Relaxed crystal structures

Zr7TcO16 (P1), relaxed in r2SCAN:
{"group": "P1", "cell": {"a": 7.089, "b": 7.372, "c": 7.302, "alpha": 86.98, "beta": 119.06, "gamma": 61.97}, "sites": [["Tc", "1a", -0.0337, 0.676, 0.3931], ["Zr", "1a", 0.4907, 0.1266, 0.8364], ["Zr", "1a", 0.5002, 0.5984, 0.8677], ["Zr", "1a", -0.0028, 0.1505, 0.3784], ["Zr", "1a", 0.0014, 0.1322, 0.8986], ["Zr", "1a", 0.5012, 0.6162, 0.3527], ["Zr", "1a", 0.5016, 0.1019, 0.3693], ["Zr", "1a", -0.0045, 0.644, 0.8901], ["O", "1a", 0.6557, 0.4629, 0.6772], ["O", "1a", 0.1467, 0.1346, 0.7229], ["O", "1a", 0.1357, 0.8313, 0.5358], ["O", "1a", 0.6397, 0.78, 0.8508], ["O", "1a", 0.2488, 0.9652, 0.2485], ["O", "1a", 0.7665, 0.5302, 0.253], ["O", "1a", 0.7517, 0.7479, 0.5272], ["O", "1a", 0.2564, 0.7386, 0.9774], ["O", "1a", 0.6401, 0.9649, 0.1636], ["O", "1a", 0.1385, 0.6377, 0.2334], ["O", "1a", 0.1542, 0.3233, 0.0393], ["O", "1a", 0.64, 0.285, 0.353], ["O", "1a", 0.2464, 0.4702, 0.7346], ["O", "1a", 0.7565, 0.028, 0.7449], ["O", "1a", 0.7451, 0.2489, 0.0265], ["O", "1a", 0.2693, 0.2198, 0.4776]]}

CrZr7O16 (P1), relaxed in r2SCAN:
{"group": "P1", "cell": {"a": 7.166, "b": 7.408, "c": 7.414, "alpha": 87.29, "beta": 123.64, "gamma": 65.67}, "sites": [["Cr", "1a", -0.0288, 0.6847, 0.3806], ["Zr", "1a", 0.481, 0.1184, 0.8278], ["Zr", "1a", 0.477, 0.5932, 0.868], ["Zr", "1a", -0.0675, 0.15, 0.3718], ["Zr", "1a", -0.0663, 0.1862, 0.8412], ["Zr", "1a", 0.4922, 0.6268, 0.3282], ["Zr", "1a", 0.4841, 0.0834, 0.3636], ["Zr", "1a", -0.0765, 0.6484, 0.8764], ["O", "1a", 0.6581, 0.515, 0.6855], ["O", "1a", 0.142, 0.1362, 0.7304], ["O", "1a", 0.1421, 0.8289, 0.5432], ["O", "1a", 0.6152, 0.7912, 0.8839], ["O", "1a", 0.2549, 0.948, 0.1671], ["O", "1a", 0.7545, 0.5246, 0.2516], ["O", "1a", 0.7563, 0.7462, 0.5207], ["O", "1a", 0.2614, 0.6423, 0.979], ["O", "1a", 0.6747, 0.9937, 0.1942], ["O", "1a", 0.115, 0.6478, 0.2418], ["O", "1a", 0.1522, 0.3276, 0.0436], ["O", "1a", 0.6493, 0.2773, 0.4239], ["O", "1a", 0.2409, 0.4593, 0.6533], ["O", "1a", 0.7531, 0.0086, 0.7571], ["O", "1a", 0.7338, 0.2551, 0.0104], ["O", "1a", 0.2598, 0.148, 0.465]]}

CoZr7O16 (P1), relaxed in r2SCAN:
{"group": "P1", "cell": {"a": 7.198, "b": 7.39, "c": 7.481, "alpha": 87.71, "beta": 124.5, "gamma": 66.12}, "sites": [["Co", "1a", -0.0243, 0.6704, 0.371], ["Zr", "1a", 0.4902, 0.1142, 0.8322], ["Zr", "1a", 0.4807, 0.591, 0.868], ["Zr", "1a", -0.0665, 0.1451, 0.3743], ["Zr", "1a", -0.0662, 0.1894, 0.8379], ["Zr", "1a", 0.4938, 0.6267, 0.328], ["Zr", "1a", 0.4844, 0.0827, 0.3631], ["Zr", "1a", -0.0768, 0.6504, 0.8717], ["O", "1a", 0.6543, 0.5174, 0.6834], ["O", "1a", 0.1428, 0.1458, 0.7294], ["O", "1a", 0.1368, 0.8296, 0.5525], ["O", "1a", 0.6247, 0.7873, 0.8923], ["O", "1a", 0.2579, 0.946, 0.1576], ["O", "1a", 0.7606, 0.5277, 0.2559], ["O", "1a", 0.7489, 0.7481, 0.5219], ["O", "1a", 0.2718, 0.6299, 0.9811], ["O", "1a", 0.6702, 1.0043, 0.1909], ["O", "1a", 0.1252, 0.6498, 0.2387], ["O", "1a", 0.1471, 0.3311, 0.0479], ["O", "1a", 0.6531, 0.2772, 0.4274], ["O", "1a", 0.2551, 0.4509, 0.6514], ["O", "1a", 0.7577, 0.0071, 0.7582], ["O", "1a", 0.7426, 0.2541, 0.0143], ["O", "1a", 0.2656, 0.135, 0.4671]]}

MnZr7O16 (P1), relaxed in r2SCAN:
{"group": "P1", "cell": {"a": 7.14, "b": 7.399, "c": 7.393, "alpha": 87.54, "beta": 123.77, "gamma": 65.97}, "sites": [["Mn", "1a", -0.0377, 0.6865, 0.3819], ["Zr", "1a", 0.4834, 0.1201, 0.82], ["Zr", "1a", 0.4801, 0.5918, 0.8624], ["Zr", "1a", -0.0668, 0.1488, 0.3656], ["Zr", "1a", -0.0635, 0.1886, 0.8353], ["Zr", "1a", 0.4877, 0.6278, 0.3233], ["Zr", "1a", 0.4879, 0.0828, 0.3574], ["Zr", "1a", -0.0701, 0.6484, 0.8822], ["O", "1a", 0.6629, 0.5178, 0.6824], ["O", "1a", 0.142, 0.1402, 0.7215], ["O", "1a", 0.1316, 0.8278, 0.541], ["O", "1a", 0.6096, 0.7949, 0.8741], ["O", "1a", 0.2619, 0.9463, 0.1577], ["O", "1a", 0.7605, 0.5296, 0.249], ["O", "1a", 0.768, 0.7429, 0.5165], ["O", "1a", 0.2697, 0.6346, 0.9777], ["O", "1a", 0.674, 0.9977, 0.1843], ["O", "1a", 0.1145, 0.6527, 0.2346], ["O", "1a", 0.1552, 0.3271, 0.0411], ["O", "1a", 0.6516, 0.2791, 0.4185], ["O", "1a", 0.2549, 0.4533, 0.6442], ["O", "1a", 0.7567, 0.0083, 0.7503], ["O", "1a", 0.7398, 0.2564, 0.0069], ["O", "1a", 0.2635, 0.1393, 0.4582]]}

CuZr7O16 (P1), relaxed in r2SCAN:
{"group": "P1", "cell": {"a": 7.082, "b": 7.316, "c": 7.298, "alpha": 87.06, "beta": 118.88, "gamma": 61.87}, "sites": [["Cu", "1a", -0.0413, 0.678, 0.3958], ["Zr", "1a", 0.4911, 0.1259, 0.8395], ["Zr", "1a", 0.4948, 0.6026, 0.8631], ["Zr", "1a", 0.0002, 0.1504, 0.3789], ["Zr", "1a", 0.003, 0.1315, 0.903], ["Zr", "1a", 0.5209, 0.6135, 0.358], ["Zr", "1a", 0.5074, 0.1009, 0.3709], ["Zr", "1a", -0.007, 0.6457, 0.8739], ["O", "1a", 0.6608, 0.4623, 0.6799], ["O", "1a", 0.1442, 0.1364, 0.7242], ["O", "1a", 0.1305, 0.8329, 0.5377], ["O", "1a", 0.6391, 0.7815, 0.8473], ["O", "1a", 0.2455, 0.961, 0.2524], ["O", "1a", 0.7711, 0.5277, 0.2543], ["O", "1a", 0.7499, 0.7475, 0.5244], ["O", "1a", 0.2591, 0.7364, 0.9872], ["O", "1a", 0.6277, 0.9705, 0.1612], ["O", "1a", 0.1374, 0.6318, 0.2474], ["O", "1a", 0.1505, 0.331, 0.0502], ["O", "1a", 0.6378, 0.2895, 0.3541], ["O", "1a", 0.2405, 0.4725, 0.7447], ["O", "1a", 0.7631, 0.0243, 0.7478], ["O", "1a", 0.7435, 0.2495, 0.0257], ["O", "1a", 0.2752, 0.2174, 0.4816]]}

CuZr7O16 (P1), relaxed in PBE0:
{"group": "P1", "cell": {"a": 7.063, "b": 7.297, "c": 7.289, "alpha": 86.93, "beta": 118.96, "gamma": 62.05}, "sites": [["Cu", "1a", -0.0414, 0.6791, 0.3984], ["Zr", "1a", 0.4914, 0.1244, 0.8383], ["Zr", "1a", 0.4928, 0.6033, 0.8595], ["Zr", "1a", -0.0008, 0.1505, 0.3774], ["Zr", "1a", 0.0004, 0.1348, 0.8997], ["Zr", "1a", 0.5226, 0.6134, 0.3553], ["Zr", "1a", 0.5062, 0.1014, 0.368], ["Zr", "1a", -0.0087, 0.6455, 0.8713], ["O", "1a", 0.663, 0.464, 0.6787], ["O", "1a", 0.1478, 0.1327, 0.7254], ["O", "1a", 0.1319, 0.8321, 0.5354], ["O", "1a", 0.642, 0.7794, 0.8495], ["O", "1a", 0.2454, 0.9604, 0.2475], ["O", "1a", 0.775, 0.5267, 0.258], ["O", "1a", 0.7495, 0.7494, 0.5229], ["O", "1a", 0.2623, 0.7299, 0.987], ["O", "1a", 0.634, 0.9699, 0.163], ["O", "1a", 0.1382, 0.6307, 0.2476], ["O", "1a", 0.1532, 0.3307, 0.0489], ["O", "1a", 0.6407, 0.2881, 0.3568], ["O", "1a", 0.2399, 0.4719, 0.7392], ["O", "1a", 0.765, 0.0228, 0.7494], ["O", "1a", 0.7432, 0.252, 0.024], ["O", "1a", 0.2782, 0.2121, 0.4816]]}

FeZr7O16 (P1), relaxed in r2SCAN:
{"group": "P1", "cell": {"a": 6.985, "b": 7.277, "c": 7.276, "alpha": 86.95, "beta": 118.58, "gamma": 62.38}, "sites": [["Fe", "1a", -0.0483, 0.6873, 0.3704], ["Zr", "1a", 0.4868, 0.1291, 0.8359], ["Zr", "1a", 0.4957, 0.5944, 0.8665], ["Zr", "1a", 0.0002, 0.1516, 0.3801], ["Zr", "1a", 0.0099, 0.1249, 0.9102], ["Zr", "1a", 0.5128, 0.6169, 0.3588], ["Zr", "1a", 0.5044, 0.102, 0.3712], ["Zr", "1a", -0.0073, 0.6434, 0.8785], ["O", "1a", 0.6466, 0.4611, 0.6728], ["O", "1a", 0.1323, 0.1392, 0.7142], ["O", "1a", 0.1078, 0.8304, 0.5264], ["O", "1a", 0.6214, 0.787, 0.8315], ["O", "1a", 0.2516, 0.9618, 0.2645], ["O", "1a", 0.7746, 0.5347, 0.2499], ["O", "1a", 0.7584, 0.7427, 0.5197], ["O", "1a", 0.2572, 0.7451, 0.9883], ["O", "1a", 0.6081, 0.9756, 0.1514], ["O", "1a", 0.1092, 0.652, 0.2305], ["O", "1a", 0.1355, 0.3308, 0.0458], ["O", "1a", 0.6263, 0.2985, 0.3383], ["O", "1a", 0.2484, 0.4669, 0.7664], ["O", "1a", 0.7595, 0.0251, 0.7412], ["O", "1a", 0.75, 0.2436, 0.0279], ["O", "1a", 0.2691, 0.2297, 0.4809]]}

Zr7MoO16 (P1), relaxed in r2SCAN:
{"group": "P1", "cell": {"a": 7.155, "b": 7.303, "c": 7.294, "alpha": 87.7, "beta": 119.07, "gamma": 60.65}, "sites": [["Mo", "1a", -0.0078, 0.6385, 0.4007], ["Zr", "1a", 0.4988, 0.1202, 0.85], ["Zr", "1a", 0.496, 0.6044, 0.8632], ["Zr", "1a", 0.001, 0.1506, 0.3813], ["Zr", "1a", 0.0018, 0.1308, 0.8997], ["Zr", "1a", 0.4989, 0.6178, 0.3522], ["Zr", "1a", 0.5034, 0.1009, 0.3708], ["Zr", "1a", -0.0014, 0.647, 0.8852], ["O", "1a", 0.652, 0.4604, 0.6762], ["O", "1a", 0.1479, 0.1378, 0.7223], ["O", "1a", 0.1437, 0.8252, 0.5341], ["O", "1a", 0.6361, 0.7849, 0.8461], ["O", "1a", 0.2489, 0.9743, 0.2584], ["O", "1a", 0.7512, 0.5321, 0.239], ["O", "1a", 0.7497, 0.7399, 0.5257], ["O", "1a", 0.2487, 0.7549, 0.9745], ["O", "1a", 0.66, 0.9534, 0.1802], ["O", "1a", 0.1368, 0.6422, 0.2221], ["O", "1a", 0.1552, 0.3207, 0.0377], ["O", "1a", 0.6435, 0.2811, 0.3542], ["O", "1a", 0.2415, 0.4777, 0.7482], ["O", "1a", 0.7487, 0.0301, 0.74], ["O", "1a", 0.7449, 0.2449, 0.0258], ["O", "1a", 0.2481, 0.2641, 0.471]]}

Zr7ReO16 (P1), relaxed in r2SCAN:
{"group": "P1", "cell": {"a": 7.099, "b": 7.383, "c": 7.308, "alpha": 86.91, "beta": 119.08, "gamma": 62.01}, "sites": [["Re", "1a", -0.0341, 0.6773, 0.3945], ["Zr", "1a", 0.4908, 0.1269, 0.8354], ["Zr", "1a", 0.5018, 0.5982, 0.868], ["Zr", "1a", -0.0026, 0.1506, 0.3779], ["Zr", "1a", 0.0009, 0.1336, 0.897], ["Zr", "1a", 0.5001, 0.6164, 0.3518], ["Zr", "1a", 0.5015, 0.1021, 0.3679], ["Zr", "1a", -0.005, 0.6451, 0.8916], ["O", "1a", 0.6556, 0.4632, 0.6767], ["O", "1a", 0.1461, 0.1361, 0.7219], ["O", "1a", 0.1382, 0.8317, 0.5361], ["O", "1a", 0.6404, 0.78, 0.8514], ["O", "1a", 0.2489, 0.9651, 0.246], ["O", "1a", 0.7676, 0.5309, 0.2539], ["O", "1a", 0.7519, 0.7474, 0.5279], ["O", "1a", 0.2578, 0.7364, 0.9767], ["O", "1a", 0.6362, 0.9661, 0.1601], ["O", "1a", 0.1384, 0.639, 0.2332], ["O", "1a", 0.1537, 0.3246, 0.0386], ["O", "1a", 0.6407, 0.2847, 0.353], ["O", "1a", 0.2471, 0.4703, 0.7304], ["O", "1a", 0.7576, 0.0279, 0.7452], ["O", "1a", 0.7451, 0.2494, 0.0265], ["O", "1a", 0.2712, 0.2166, 0.477]]}

CoZr7O16 (P1), relaxed in r2SCAN:
{"group": "P1", "cell": {"a": 7.121, "b": 7.402, "c": 7.361, "alpha": 87.27, "beta": 123.21, "gamma": 65.68}, "sites": [["Co", "1a", -0.0366, 0.6879, 0.3815], ["Zr", "1a", 0.48, 0.1216, 0.8184], ["Zr", "1a", 0.4765, 0.5944, 0.8592], ["Zr", "1a", -0.0624, 0.1472, 0.3646], ["Zr", "1a", -0.0597, 0.1846, 0.8394], ["Zr", "1a", 0.4962, 0.6266, 0.3254], ["Zr", "1a", 0.4911, 0.0827, 0.3584], ["Zr", "1a", -0.0694, 0.647, 0.8804], ["O", "1a", 0.6681, 0.5135, 0.6834], ["O", "1a", 0.1446, 0.1311, 0.7231], ["O", "1a", 0.1368, 0.8261, 0.5335], ["O", "1a", 0.6066, 0.7961, 0.8659], ["O", "1a", 0.2599, 0.9474, 0.1662], ["O", "1a", 0.7581, 0.5314, 0.2454], ["O", "1a", 0.7705, 0.7429, 0.5165], ["O", "1a", 0.2658, 0.6428, 0.9778], ["O", "1a", 0.6774, 0.9905, 0.1853], ["O", "1a", 0.1104, 0.6492, 0.2373], ["O", "1a", 0.1615, 0.3249, 0.0383], ["O", "1a", 0.6516, 0.2792, 0.4141], ["O", "1a", 0.2487, 0.457, 0.6476], ["O", "1a", 0.7567, 0.0091, 0.7504], ["O", "1a", 0.7349, 0.2578, 0.0047], ["O", "1a", 0.2616, 0.1497, 0.4568]]}
